Relaxed structures: R-3m SrCN2(01-12) on Pnma Sb2Se3(100)

6 cells of SrCN2(01-12) on 3 of Sb2Se3(100), with [21-3-2] along [010]; the film is strained by +4.2% and +1.9% in the plane and −1.9% along its normal. The learned potential PET-MAD placed the film on the substrate, for up to three pairs of terminations. DFT then relaxed up to 6 Å on each side of the interface, with the rest of the substrate held and the rest of the film rigid, and the same atoms of each slab alone.

The interface (36 C, 72 N, 48 Sb, 72 Se and 36 Sr atoms), relaxed in r2SCAN+rVV10:
264
Lattice="-11.9745 0 0 -3.9915 -11.6356 0 0 0 56" pbc="T T F"
Se -14.972 -9.415 7.503
Se -10.981 -9.415 7.503
Se -6.989 -9.415 7.503
Se -12.978 -6.355 8.32
Se -8.986 -6.355 8.32
Se -4.995 -6.355 8.32
Sb -12.98 -11.11 8.375
Sb -8.989 -11.11 8.375
Sb -4.997 -11.11 8.375
Se -10.977 -1.552 9.499
Se -6.986 -1.552 9.499
Se -2.994 -1.552 9.499
Sb -10.982 -7.593 9.565
Sb -6.991 -7.593 9.565
Sb -2.999 -7.593 9.565
Sb -12.978 -3.757 10.482
Sb -8.986 -3.757 10.482
Sb -4.995 -3.757 10.482
Se -12.974 -10.143 10.753
Se -8.983 -10.143 10.753
Se -4.991 -10.143 10.753
Se -10.981 -5.22 11.584
Se -6.989 -5.22 11.584
Se -2.998 -5.22 11.584
Sb -10.982 -0.424 11.828
Sb -6.99 -0.424 11.828
Sb -2.999 -0.424 11.828
Se -8.981 -2.251 12.652
Se -4.989 -2.251 12.652
Se -0.998 -2.251 12.652
Se -10.977 -8.068 13.607
Se -6.985 -8.068 13.607
Se -2.994 -8.068 13.607
Sb -12.972 -6.258 14.386
Sb -8.981 -6.258 14.386
Sb -4.989 -6.258 14.386
Se -12.972 -11.002 14.598
Se -8.981 -11.002 14.598
Se -4.989 -11.002 14.598
Se -10.977 -4.331 15.488
Se -6.985 -4.331 15.488
Se -2.994 -4.331 15.488
Sb -14.968 -9.64 15.768
Sb -10.977 -9.64 15.768
Sb -6.985 -9.64 15.768
Sb -8.981 -1.996 16.488
Sb -4.989 -1.996 16.488
Sb -0.998 -1.996 16.488
Se -12.972 -7.304 16.768
Se -8.981 -7.304 16.768
Se -4.989 -7.304 16.768
Se -10.977 -0.633 17.658
Se -6.985 -0.633 17.658
Se -2.994 -0.633 17.658
Sb -10.977 -5.378 17.87
Sb -6.985 -5.378 17.87
Sb -2.994 -5.378 17.87
Se -12.972 -3.567 18.649
Se -8.981 -3.567 18.649
Se -4.989 -3.567 18.649
Se -14.968 -9.385 19.604
Se -10.977 -9.385 19.604
Se -6.985 -9.385 19.604
Sb -12.972 -11.196 20.383
Sb -8.981 -11.196 20.383
Sb -4.989 -11.196 20.383
Se -12.972 -6.451 20.595
Se -8.981 -6.451 20.595
Se -4.989 -6.451 20.595
Se -10.977 -1.487 21.484
Se -6.985 -1.487 21.484
Se -2.994 -1.487 21.484
Sb -10.977 -7.814 21.765
Sb -6.985 -7.814 21.765
Sb -2.994 -7.814 21.765
Sb -12.972 -3.822 22.484
Sb -8.981 -3.822 22.484
Sb -4.989 -3.822 22.484
Se -12.972 -10.149 22.765
Se -8.981 -10.149 22.765
Se -4.989 -10.149 22.765
Se -10.977 -5.184 23.654
Se -6.985 -5.184 23.654
Se -2.994 -5.184 23.654
Sb -10.977 -0.44 23.866
Sb -6.985 -0.44 23.866
Sb -2.994 -0.44 23.866
Se -8.981 -2.251 24.645
Se -4.989 -2.251 24.645
Se -0.998 -2.251 24.645
Se -10.966 -8.073 25.537
Se -6.992 -8.058 25.565
Se -3.025 -8.051 25.572
Sb -8.987 -6.3 26.279
Sb -13.065 -6.112 26.428
Sb -4.93 -6.138 26.474
Se -12.987 -10.981 26.629
Se -8.978 -11.007 26.604
Se -5.007 -11.014 26.665
Se -11.035 -4.315 27.387
Se -6.983 -4.335 27.446
Se -2.968 -4.368 27.526
Sb -6.962 -9.554 27.72
Sb -11.016 -9.515 27.71
Sb -15.009 -9.475 27.753
Sb -4.989 -1.685 28.399
Sb -9.007 -1.675 28.458
Se -12.962 -7.407 28.694
Se -5.012 -7.395 28.748
Se -8.998 -7.27 28.719
Sb -1.006 -1.776 28.662
Sb -10.957 -5.393 29.708
Sb -7.056 -5.321 29.811
Se -6.999 -0.601 29.795
Se -3.054 -0.566 29.876
Se -10.934 -0.527 29.875
Sb -2.985 -5.169 30.23
Se -9.027 -3.619 30.523
Se -5.033 -3.505 30.507
Se -12.923 -3.516 30.726
N -3.097 -5.124 32.658
N -9.785 -6.843 32.917
N -4.447 -8.862 33.042
N -11.061 -10.752 33.11
C -1.99 -5.496 33.095
Sr -6.596 -10.294 33.231
C -3.306 -9.278 33.218
C -8.675 -7.315 33.151
C -9.944 -11.228 33.263
Sr -11.884 -8.359 33.262
Sr -5.323 -6.459 33.293
Sr -3.888 -2.48 33.27
N -1.732 -1.067 33.278
Sr -9.22 -0.568 33.259
N -14.133 -9.693 33.437
N -7.562 -7.789 33.423
Sr -10.509 -4.372 33.364
C -0.595 -1.503 33.385
N -12.873 -5.846 33.507
N -6.114 -4.009 33.538
C -7.237 -3.485 33.541
N -11.426 -1.954 33.541
N -4.825 -0.069 33.462
N -8.343 -2.973 33.637
N -6.713 -10.21 35.806
N -12.023 -8.267 35.815
N -5.392 -6.36 35.838
N -4.064 -2.49 35.846
N -10.73 -4.422 35.911
N -9.362 -0.47 35.851
Sr -8.95 -11.629 36.145
Sr -14.283 -9.672 36.132
Sr -7.632 -7.757 36.145
C -5.625 -10.636 36.199
C -10.938 -8.708 36.2
C -4.293 -6.774 36.212
Sr -12.931 -5.808 36.192
Sr -6.337 -3.843 36.173
C -2.966 -2.914 36.214
Sr -11.597 -1.899 36.171
C -8.276 -0.909 36.233
C -9.633 -4.862 36.258
N -4.536 -11.062 36.586
N -9.851 -9.148 36.575
N -3.191 -7.187 36.574
N -8.534 -5.304 36.593
N -1.866 -3.342 36.568
N -7.189 -1.349 36.61
N -8.795 -11.627 38.742
N -14.117 -9.687 38.742
N -7.465 -7.748 38.742
N -12.787 -5.809 38.742
N -6.135 -3.869 38.742
N -11.457 -1.93 38.742
Sr -4.442 -11.158 39.211
C -13.093 -10.189 39.211
Sr -9.764 -9.219 39.211
C -6.44 -8.25 39.211
Sr -3.112 -7.279 39.211
C -11.762 -6.311 39.211
Sr -8.434 -5.34 39.211
C -5.11 -4.371 39.211
Sr -1.781 -3.401 39.211
C -10.432 -2.432 39.211
Sr -7.103 -1.462 39.211
C -3.779 -0.493 39.211
N -12.068 -10.691 39.679
N -5.415 -8.751 39.679
N -10.737 -6.812 39.679
N -4.085 -4.873 39.679
N -9.407 -2.933 39.679
N -2.754 -0.994 39.679
N -4.166 -11.132 41.802
N -9.488 -9.193 41.802
N -2.836 -7.253 41.802
N -8.157 -5.314 41.802
N -1.505 -3.375 41.802
N -6.827 -1.435 41.802
C -15.116 -11.634 42.271
Sr -11.787 -10.663 42.271
C -8.463 -9.694 42.271
Sr -5.135 -8.724 42.271
C -13.785 -7.755 42.271
Sr -10.457 -6.785 42.271
C -7.133 -5.816 42.271
Sr -3.804 -4.845 42.271
C -12.455 -3.877 42.271
Sr -9.126 -2.906 42.271
C -5.802 -1.937 42.271
Sr -2.474 -0.967 42.271
N -7.438 -10.196 42.739
N -12.76 -8.257 42.739
N -6.108 -6.317 42.739
N -11.43 -4.378 42.739
N -4.777 -2.439 42.739
N -10.099 -0.499 42.739
N -11.718 -10.743 44.913
N -5.066 -8.804 44.913
N -10.388 -6.865 44.913
N -3.735 -4.925 44.913
N -9.057 -2.986 44.913
N -2.405 -1.047 44.913
C -10.626 -11.172 45.28
C -3.973 -9.233 45.28
C -9.296 -7.294 45.28
C -2.643 -5.355 45.28
C -7.965 -3.415 45.28
C -1.312 -1.476 45.28
Sr -7.29 -10.205 45.357
Sr -12.612 -8.265 45.357
Sr -5.959 -6.326 45.357
Sr -11.281 -4.387 45.357
Sr -4.629 -2.448 45.357
Sr -9.951 -0.508 45.357
N -9.533 -11.601 45.646
N -14.855 -9.662 45.646
N -8.203 -7.723 45.646
N -13.525 -5.784 45.646
N -6.872 -3.844 45.646
N -12.194 -1.905 45.646
N -7.406 -10.168 48.033
N -12.728 -8.229 48.033
N -6.075 -6.29 48.033
N -11.397 -4.35 48.033
N -4.745 -2.411 48.033
N -10.067 -0.472 48.033
Sr -9.65 -11.561 48.208
Sr -14.972 -9.622 48.208
Sr -8.319 -7.682 48.208
Sr -13.641 -5.743 48.208
Sr -6.989 -3.804 48.208
Sr -12.311 -1.865 48.208
C -6.27 -10.613 48.264
C -11.592 -8.674 48.264
C -4.939 -6.734 48.264
C -10.261 -4.795 48.264
C -3.609 -2.856 48.264
C -8.931 -0.916 48.264
N -5.143 -11.052 48.445
N -10.465 -9.112 48.445
N -3.813 -7.173 48.445
N -9.135 -5.234 48.445
N -2.482 -3.295 48.445
N -7.804 -1.355 48.445

The strained slab of R-3m SrCN2(01-12) alone (36 C, 72 N and 36 Sr atoms), relaxed in r2SCAN+rVV10:
144
Lattice="-11.9745 0 0 -3.9915 -11.6356 0 0 0 28.8" pbc="T T F"
N -11.063 -10.789 6.743
N -4.41 -8.849 6.743
N -9.733 -6.91 6.743
N -3.08 -4.971 6.743
N -8.402 -3.032 6.745
N -1.749 -1.092 6.743
C -9.934 -11.231 6.912
C -3.281 -9.292 6.913
C -8.603 -7.353 6.913
C -1.95 -5.413 6.912
C -7.272 -3.474 6.913
C -0.62 -1.535 6.912
Sr -6.554 -10.28 6.959
Sr -11.876 -8.341 6.96
Sr -5.223 -6.401 6.959
Sr -10.546 -4.463 6.96
Sr -3.893 -2.523 6.959
Sr -9.215 -0.584 6.96
N -14.117 -9.738 7.12
N -7.464 -7.798 7.12
N -12.786 -5.86 7.12
N -6.133 -3.92 7.12
N -11.456 -1.981 7.12
N -4.803 -0.042 7.12
N -6.707 -10.224 9.515
N -12.029 -8.285 9.515
N -5.376 -6.346 9.515
N -10.698 -4.407 9.515
N -4.046 -2.467 9.515
N -9.368 -0.528 9.515
Sr -8.951 -11.622 9.798
Sr -14.273 -9.683 9.798
Sr -7.62 -7.744 9.798
Sr -12.943 -5.805 9.798
Sr -6.29 -3.865 9.798
Sr -11.612 -1.926 9.798
C -5.613 -10.656 9.882
C -10.935 -8.717 9.883
C -4.282 -6.778 9.882
C -9.604 -4.839 9.883
C -2.952 -2.9 9.882
C -8.274 -0.96 9.883
N -4.516 -11.09 10.238
N -9.838 -9.151 10.238
N -3.186 -7.212 10.238
N -8.508 -5.272 10.238
N -1.855 -3.333 10.238
N -7.177 -1.393 10.238
N -14.107 -9.699 12.399
N -7.455 -7.759 12.399
N -12.777 -5.82 12.399
N -6.124 -3.881 12.399
N -11.446 -1.942 12.399
N -4.793 -0.002 12.399
Sr -4.432 -11.169 12.868
C -13.082 -10.201 12.868
Sr -9.754 -9.23 12.868
C -6.43 -8.261 12.868
Sr -3.101 -7.291 12.868
C -11.752 -6.322 12.868
Sr -8.423 -5.352 12.868
C -5.099 -4.383 12.868
Sr -1.771 -3.412 12.868
C -10.421 -2.444 12.868
Sr -7.093 -1.473 12.868
C -3.769 -0.504 12.868
N -12.057 -10.702 13.337
N -5.405 -8.763 13.337
N -10.727 -6.823 13.337
N -4.074 -4.884 13.337
N -9.396 -2.945 13.337
N -2.744 -1.006 13.337
N -4.155 -11.143 15.459
N -9.477 -9.204 15.459
N -2.825 -7.265 15.459
N -8.147 -5.325 15.459
N -1.494 -3.386 15.459
N -6.816 -1.447 15.459
Sr -11.777 -10.675 15.928
C -8.453 -9.706 15.928
Sr -5.124 -8.736 15.928
C -13.775 -7.767 15.928
Sr -10.446 -6.796 15.928
C -7.122 -5.827 15.928
Sr -3.793 -4.857 15.928
C -12.444 -3.888 15.928
Sr -9.116 -2.918 15.928
C -5.792 -1.949 15.928
Sr -2.463 -0.978 15.928
C -11.114 -0.01 15.928
N -7.428 -10.207 16.397
N -12.75 -8.268 16.397
N -6.097 -6.329 16.397
N -11.419 -4.389 16.397
N -4.767 -2.45 16.397
N -10.089 -0.511 16.397
N -11.708 -10.755 18.57
N -5.055 -8.815 18.57
N -10.377 -6.876 18.57
N -3.725 -4.937 18.57
N -9.047 -2.998 18.57
N -2.394 -1.058 18.57
C -10.616 -11.184 18.937
C -3.963 -9.245 18.937
C -9.285 -7.305 18.937
C -2.632 -5.366 18.937
C -7.955 -3.427 18.937
C -1.302 -1.487 18.937
Sr -7.279 -10.216 19.014
Sr -12.601 -8.277 19.014
Sr -5.949 -6.338 19.014
Sr -11.271 -4.398 19.014
Sr -4.618 -2.459 19.014
Sr -9.94 -0.52 19.014
N -9.523 -11.613 19.303
N -14.845 -9.674 19.303
N -8.192 -7.734 19.303
N -13.514 -5.795 19.303
N -6.862 -3.856 19.303
N -12.184 -1.917 19.303
N -7.395 -10.18 21.69
N -12.717 -8.24 21.69
N -6.065 -6.301 21.69
N -11.387 -4.362 21.69
N -4.734 -2.423 21.69
N -10.056 -0.483 21.69
Sr -9.639 -11.572 21.865
C -6.259 -10.624 21.921
Sr -14.961 -9.633 21.865
C -11.581 -8.685 21.921
Sr -8.309 -7.694 21.865
C -4.929 -6.746 21.921
Sr -13.631 -5.755 21.865
C -10.251 -4.806 21.921
Sr -6.978 -3.815 21.865
C -3.598 -2.867 21.921
Sr -12.3 -1.876 21.865
C -8.92 -0.928 21.921
N -5.133 -11.063 22.102
N -10.455 -9.124 22.102
N -3.802 -7.184 22.102
N -9.124 -5.245 22.102
N -2.472 -3.306 22.102
N -7.794 -1.367 22.102
